Relaxed surfaces of Zr5C3N2 (R-3m)

Miller indices refer to the conventional cell with roughly a = 3.3 Å, c = 40.4 Å. A slab's termination, or an adsorbate's site, needn't be the most stable one. Unless it was free, the lattice is the bulk crystal's, which may come from another functional.

A (1 0 -1 10) slab (12 C, 8 N and 20 Zr atoms), relaxed in RPBE:
40
Lattice="3.3148 0 0 0 16.5969 0 0 0 22.0863" pbc="T T F"
C 0 3.291 7.535
C 0 6.693 7.48
C 0 13.291 7.548
N 0 0.014 7.552
Zr 1.657 5.01 7.594
Zr 1.657 8.317 7.619
N 0 10.025 7.56
Zr 1.657 14.955 7.641
Zr 1.657 1.687 7.66
Zr 1.657 11.656 7.675
N 1.657 1.685 9.803
C 1.657 4.978 9.837
C 1.657 8.351 9.828
N 1.657 11.644 9.82
C 1.657 14.958 9.836
Zr 0 3.378 9.88
Zr 0 6.666 9.884
Zr 0 9.951 9.907
Zr 0 13.338 9.917
Zr 0 16.59 9.905
C 0 0.029 12.25
Zr 1.657 1.65 12.17
Zr 1.657 5.037 12.18
Zr 1.657 8.321 12.202
C 0 10.01 12.25
Zr 1.657 11.609 12.206
Zr 1.657 14.994 12.181
N 0 3.343 12.266
C 0 6.636 12.258
N 0 13.303 12.284
Zr 0 0.033 14.445
Zr 0 3.331 14.411
Zr 0 13.3 14.427
C 1.657 1.696 14.538
N 1.657 4.963 14.526
Zr 0 6.67 14.468
Zr 0 9.977 14.492
N 1.657 14.973 14.534
C 1.657 8.294 14.607
C 1.657 11.696 14.552

A (1 0 -1 10) slab with H added as an adsorbate (24 C, 1 H, 16 N and 40 Zr atoms), relaxed in RPBE with the first 40 atoms held:
81
Lattice="6.6296 0 0 0 16.5969 0 0 0 22.0863" pbc="T T F"
C 0 6.693 6.23
C 3.315 6.693 6.23
N 0 0.014 6.302
N 3.315 0.014 6.302
C 0 3.291 6.285
C 3.315 3.291 6.285
Zr 1.657 5.01 6.344
Zr 4.972 5.01 6.344
N 0 10.025 6.31
N 3.315 10.025 6.31
C 0 13.291 6.298
C 3.315 13.291 6.298
Zr 1.657 1.687 6.41
Zr 4.972 1.687 6.41
Zr 1.657 8.317 6.369
Zr 4.972 8.317 6.369
Zr 1.657 11.656 6.425
Zr 4.972 11.656 6.425
Zr 1.657 14.955 6.391
Zr 4.972 14.955 6.391
N 1.657 1.685 8.553
N 4.972 1.685 8.553
Zr 0 3.378 8.63
Zr 3.315 3.378 8.63
C 1.657 4.978 8.587
C 4.972 4.978 8.587
Zr 0 6.666 8.634
Zr 3.315 6.666 8.634
C 1.657 8.351 8.578
C 4.972 8.351 8.578
N 1.657 11.644 8.57
N 4.972 11.644 8.57
C 1.657 14.958 8.586
C 4.972 14.958 8.586
Zr 0 9.951 8.657
Zr 3.315 9.951 8.657
Zr 0 13.338 8.667
Zr 3.315 13.338 8.667
Zr 0 16.59 8.655
Zr 3.315 16.59 8.655
Zr 1.657 1.653 10.918
Zr 4.972 1.654 10.919
Zr 1.657 5.027 10.929
Zr 4.972 5.021 10.918
Zr 1.657 11.619 10.948
Zr 4.972 11.625 10.932
Zr 1.657 14.995 10.93
Zr 4.972 14.996 10.929
C 0 0.027 11.001
C 3.314 0.027 11.001
N 0 3.341 11.017
N 3.315 3.341 11.017
C 0.002 6.636 11.019
C 3.312 6.636 11.019
Zr 1.657 8.334 10.96
Zr 4.972 8.325 10.951
C 0.001 10.01 11.006
C 3.314 10.01 11.006
N 0.001 13.312 11.035
N 3.313 13.312 11.035
Zr -0.001 0.032 13.195
Zr 3.315 0.032 13.195
Zr 0.005 3.314 13.162
Zr 3.31 3.314 13.162
Zr 3.352 6.628 13.206
Zr 6.592 6.628 13.206
Zr 3.346 10.02 13.222
Zr 6.598 10.02 13.222
Zr 0.002 13.313 13.172
Zr 3.312 13.313 13.172
C 1.657 1.693 13.293
C 4.972 1.693 13.297
N 1.657 4.948 13.273
N 4.972 4.98 13.292
C 1.657 11.7 13.306
C 4.972 11.684 13.301
N 1.657 14.971 13.286
N 4.972 14.968 13.289
C 1.657 8.269 13.418
C 4.972 8.284 13.352
H 1.657 8.67 14.479
